Relaxed surfaces of Pd4AlSb (Pnma)

Miller indices refer to the conventional cell with roughly a = 7.0 Å, b = 3.5 Å, c = 16.1 Å. A slab's termination, or an adsorbate's site, needn't be the most stable one. Unless it was free, the lattice is the bulk crystal's, which may come from another functional.

A (001) slab with H added as an adsorbate (8 Al, 1 H, 32 Pd and 8 Sb atoms), relaxed in r2SCAN with the first 24 atoms held:
49
Lattice="-7.2218 0 0 -3.6109 -6.8966 0 0 0 28.4788" pbc="T T F"
Pd -9.93 -6.609 6.066
Pd -6.319 -6.609 6.066
Sb -4.514 -1.703 6.139
Sb -0.903 -1.703 6.139
Pd -8.124 -4.302 6.737
Pd -4.514 -4.302 6.737
Pd -8.124 -6.875 8.109
Pd -4.514 -6.875 8.109
Al -6.319 -5.111 8.209
Al -2.708 -5.111 8.209
Pd -6.319 -2.52 8.292
Pd -2.708 -2.52 8.292
Pd -8.124 -4.354 9.904
Pd -4.514 -4.354 9.904
Al -8.124 -1.745 9.943
Al -4.514 -1.745 9.943
Pd -9.93 -6.873 10.145
Pd -6.319 -6.873 10.145
Pd -6.319 -2.6 11.455
Pd -2.708 -2.6 11.455
Sb -6.319 -5.146 12.027
Sb -2.708 -5.146 12.027
Pd -4.514 -0.439 12.314
Pd -0.903 -0.439 12.314
Pd -8.124 -3.888 13.657
Pd -4.514 -3.889 13.682
Sb -6.319 -1.703 13.956
Sb -2.709 -1.703 13.956
Pd -9.906 -6.052 14.524
Pd -6.343 -6.052 14.524
Pd -6.36 -3.434 15.841
Pd -2.667 -3.434 15.841
Al -4.514 -5.201 16.002
Al -8.124 -5.215 16.075
Pd -4.514 -0.916 16.097
Pd -0.903 -0.898 16.079
Pd -9.944 -5.973 17.704
Pd -6.305 -5.973 17.704
Pd -4.514 -3.477 17.81
Al -6.317 -1.673 17.762
Al -2.71 -1.673 17.762
Pd -8.124 -3.45 17.946
Pd -4.514 -0.808 19.246
Pd -0.903 -0.939 19.261
Sb -4.514 -5.274 19.788
Sb -8.124 -5.076 19.95
Pd -6.162 -3.136 19.934
Pd -2.865 -3.136 19.934
H -4.514 -2.202 20.336

A (001) slab with H added as an adsorbate (8 Al, 1 H, 32 Pd and 8 Sb atoms), relaxed in r2SCAN with the first 24 atoms held:
49
Lattice="-7.2218 0 0 -3.6109 -6.8966 0 0 0 28.4788" pbc="T T F"
Pd -9.93 -6.609 6.066
Pd -6.319 -6.609 6.066
Sb -4.514 -1.703 6.139
Sb -0.903 -1.703 6.139
Pd -8.124 -4.302 6.737
Pd -4.514 -4.302 6.737
Pd -8.124 -6.875 8.109
Pd -4.514 -6.875 8.109
Al -6.319 -5.111 8.209
Al -2.708 -5.111 8.209
Pd -6.319 -2.52 8.292
Pd -2.708 -2.52 8.292
Pd -8.124 -4.354 9.904
Pd -4.514 -4.354 9.904
Al -8.124 -1.745 9.943
Al -4.514 -1.745 9.943
Pd -9.93 -6.873 10.145
Pd -6.319 -6.873 10.145
Pd -6.319 -2.6 11.455
Pd -2.708 -2.6 11.455
Sb -6.319 -5.146 12.027
Sb -2.708 -5.146 12.027
Pd -4.514 -0.439 12.314
Pd -0.903 -0.439 12.314
Pd -8.124 -3.887 13.672
Pd -4.514 -3.887 13.672
Sb -6.319 -1.703 13.946
Sb -2.708 -1.695 13.961
Pd -9.93 -6.051 14.514
Pd -6.319 -6.045 14.535
Pd -6.319 -3.414 15.84
Pd -2.708 -3.443 15.837
Al -8.138 -5.196 16.044
Al -4.5 -5.196 16.044
Pd -4.558 -0.896 16.091
Pd -0.859 -0.896 16.091
Pd -6.319 -5.94 17.643
Al -2.708 -1.668 17.67
Pd -9.93 -5.977 17.781
Al -6.319 -1.641 17.847
Pd -8.11 -3.422 17.876
Pd -4.528 -3.422 17.876
Pd -4.388 -0.837 19.266
Pd -1.028 -0.837 19.266
Sb -8.107 -5.139 19.854
Sb -4.531 -5.139 19.854
Pd -6.319 -3.154 19.934
Pd -2.708 -3.143 19.929
H -2.708 -1.389 20.057

A (001) slab with S added as an adsorbate (8 Al, 32 Pd, 1 S and 8 Sb atoms), relaxed in r2SCAN with the first 24 atoms held:
49
Lattice="-7.2218 0 0 -3.6109 -6.8966 0 0 0 28.4788" pbc="T T F"
Pd -9.93 -6.609 6.066
Pd -6.319 -6.609 6.066
Sb -4.514 -1.703 6.139
Sb -0.903 -1.703 6.139
Pd -8.124 -4.302 6.737
Pd -4.514 -4.302 6.737
Pd -8.124 -6.875 8.109
Pd -4.514 -6.875 8.109
Al -6.319 -5.111 8.209
Al -2.708 -5.111 8.209
Pd -6.319 -2.52 8.292
Pd -2.708 -2.52 8.292
Pd -8.124 -4.354 9.904
Pd -4.514 -4.354 9.904
Al -8.124 -1.745 9.943
Al -4.514 -1.745 9.943
Pd -9.93 -6.873 10.145
Pd -6.319 -6.873 10.145
Pd -6.319 -2.6 11.455
Pd -2.708 -2.6 11.455
Sb -6.319 -5.146 12.027
Sb -2.708 -5.146 12.027
Pd -4.514 -0.439 12.314
Pd -0.903 -0.439 12.314
Pd -8.125 -3.88 13.675
Pd -4.514 -3.889 13.661
Sb -6.32 -1.704 13.962
Sb -2.707 -1.704 13.962
Pd -9.92 -6.053 14.515
Pd -6.33 -6.053 14.515
Pd -6.305 -3.437 15.842
Pd -2.724 -3.437 15.842
Al -8.125 -5.185 16.039
Al -4.514 -5.225 16.035
Pd -4.514 -0.903 16.11
Pd -0.903 -0.906 16.09
Pd -9.903 -5.975 17.687
Pd -6.347 -5.975 17.687
Al -6.292 -1.678 17.757
Al -2.736 -1.678 17.757
Pd -4.514 -3.52 17.883
Pd -8.125 -3.416 17.877
Pd -0.904 -0.877 19.193
Pd -4.514 -0.835 19.331
Sb -8.125 -5.089 19.834
Sb -4.515 -5.228 19.873
Pd -6.309 -3.1 19.958
Pd -2.72 -3.101 19.958
S -4.514 -2.253 21.192

A (001) slab with S added as an adsorbate (8 Al, 32 Pd, 1 S and 8 Sb atoms), relaxed in r2SCAN with the first 24 atoms held:
49
Lattice="-7.2218 0 0 -3.6109 -6.8966 0 0 0 28.4788" pbc="T T F"
Pd -9.93 -6.609 6.066
Pd -6.319 -6.609 6.066
Sb -4.514 -1.703 6.139
Sb -0.903 -1.703 6.139
Pd -8.124 -4.302 6.737
Pd -4.514 -4.302 6.737
Pd -8.124 -6.875 8.109
Pd -4.514 -6.875 8.109
Al -6.319 -5.111 8.209
Al -2.708 -5.111 8.209
Pd -6.319 -2.52 8.292
Pd -2.708 -2.52 8.292
Pd -8.124 -4.354 9.904
Pd -4.514 -4.354 9.904
Al -8.124 -1.745 9.943
Al -4.514 -1.745 9.943
Pd -9.93 -6.873 10.145
Pd -6.319 -6.873 10.145
Pd -6.319 -2.6 11.455
Pd -2.708 -2.6 11.455
Sb -6.319 -5.146 12.027
Sb -2.708 -5.146 12.027
Pd -4.514 -0.439 12.314
Pd -0.903 -0.439 12.314
Pd -8.121 -3.895 13.673
Pd -4.517 -3.895 13.673
Sb -6.319 -1.717 13.952
Sb -2.708 -1.703 13.961
Pd -9.93 -6.069 14.507
Pd -6.319 -6.059 14.537
Pd -2.708 -3.454 15.836
Pd -6.319 -3.434 15.85
Al -8.146 -5.215 16.034
Al -4.492 -5.215 16.034
Pd -4.562 -0.906 16.129
Pd -0.854 -0.906 16.129
Pd -6.319 -5.989 17.642
Al -2.708 -1.695 17.68
Pd -9.93 -6.012 17.826
Al -6.319 -1.693 17.838
Pd -8.126 -3.466 17.885
Pd -4.512 -3.466 17.885
Pd -4.408 -0.908 19.347
Pd -1.008 -0.908 19.347
Sb -8.089 -5.231 19.852
Sb -4.549 -5.231 19.852
Pd -6.319 -3.268 19.943
Pd -2.708 -3.346 19.97
S -2.708 -1.304 20.956

A (114) slab (20 Al, 80 Pd and 20 Sb atoms), relaxed in r2SCAN with the first 36 atoms held:
120
Lattice="7.7847 0 0 -1.0852 20.1309 0 0 0 25.5109" pbc="T T F"
Pd 6.796 1.672 10.737
Al 0.542 3.724 10.825
Pd 5.345 9.514 10.929
Sb 0.85 16.38 10.895
Sb 5.58 18.907 10.903
Al 6.946 11.441 10.962
Sb 4.47 5.291 12.138
Sb 1.415 7.817 12.147
Al 3.103 12.757 12.079
Pd 4.704 14.684 12.112
Al 2.808 0.342 12.217
Pd 4.338 2.395 12.305
Pd 6.432 7.206 12.406
Pd 2.958 10.243 12.551
Pd 6.725 4.127 12.709
Pd -0.125 9.779 12.717
Pd 6.673 17.011 12.723
Pd -0.665 19.843 12.718
Pd 1.255 2.321 12.793
Pd 1.702 5.153 12.788
Pd 0.715 12.386 12.794
Pd 1.65 18.038 12.801
Pd 5.416 11.921 12.96
Pd 1.943 14.958 13.105
Pd 4.036 19.769 13.206
Al 6.651 1.691 13.294
Pd 3.67 7.48 13.399
Al 5.271 9.407 13.432
Sb 6.96 14.347 13.364
Sb 3.905 16.873 13.372
Al 1.428 10.724 14.549
Sb 2.795 3.258 14.608
Sb -0.26 5.784 14.616
Pd 3.03 12.651 14.582
Al 0.048 18.44 14.686
Pd 2.663 0.362 14.774
Sb -0.002 9.246 7.171
Sb 4.66 11.901 7.256
Al 6.564 16.754 7.271
Al 6.125 4.425 7.432
Pd 0.229 18.674 7.531
Pd -0.136 6.486 7.587
Pd 2.004 11.231 7.589
Pd 3.717 3.666 7.78
Pd 4.608 6.363 7.81
Pd 3.141 13.907 7.76
Pd 6.256 14.258 7.768
Pd 4.215 16.37 7.778
Pd 3.331 0.9 7.914
Pd 5.994 1.99 7.92
Pd 2.253 8.12 7.923
Pd 5.116 9.215 7.902
Sb 0.606 0.986 8.05
Pd 1.024 16 8.223
Sb 2.693 18.406 8.211
Pd 5.355 19.057 8.237
Pd 0.621 3.721 8.328
Al 2.222 5.683 8.266
Al 0.804 13.428 8.376
Pd 6.989 11.483 8.452
Sb 6.131 7.339 9.634
Sb 3.124 9.861 9.629
Al 4.703 14.75 9.611
Pd 6.329 16.658 9.724
Al 4.428 2.315 9.78
Pd 5.977 4.41 9.94
Pd 0.319 9.228 9.939
Pd 4.645 12.248 10.1
Pd 1.965 1.69 10.196
Pd 0.644 6.162 10.248
Pd 2.918 4.322 10.313
Pd 3.422 7.147 10.335
Pd 1.52 11.793 10.252
Pd 2.342 14.377 10.325
Pd 0.573 19.003 10.294
Pd 3.293 19.994 10.337
Pd -0.685 13.923 10.512
Pd 3.557 16.995 10.574
Pd 4.817 5.17 14.937
Pd 1.275 8.241 14.999
Pd 5.082 2.17 15.174
Pd 0.017 3.162 15.217
Pd 6.032 7.787 15.185
Pd 4.953 15.017 15.176
Pd 5.457 17.842 15.198
Pd 7.494 0.343 15.315
Pd 6.855 10.371 15.259
Pd -0.054 16.002 15.263
Pd 3.73 9.916 15.411
Pd 0.271 12.937 15.572
Pd 2.397 17.755 15.571
Al 3.946 19.849 15.731
Pd 2.045 5.506 15.787
Al 3.672 7.414 15.9
Sb 5.251 12.303 15.882
Sb 2.244 14.825 15.877
Al -0.214 8.736 17.135
Pd 1.385 10.681 17.059
Al 6.153 16.481 17.245
Pd -0.031 18.443 17.183
Pd 3.019 3.107 17.274
Sb 5.681 3.758 17.3
Pd 7.35 6.164 17.288
Sb 1.069 1.048 17.461
Pd 3.466 0.043 17.591
Pd 6.128 1.133 17.597
Pd 3.259 12.949 17.609
Pd 6.121 14.044 17.587
Pd 4.159 5.794 17.732
Pd 2.118 7.907 17.743
Pd 3.767 15.802 17.701
Pd 4.657 18.499 17.731
Pd 5.233 8.257 17.751
Pd 6.371 10.933 17.922
Pd 0.725 15.678 17.923
Pd 0.361 3.49 17.98
Al 2.25 17.739 18.079
Al 1.81 5.41 18.24
Sb 3.714 10.263 18.255
Sb 0.592 12.918 18.34
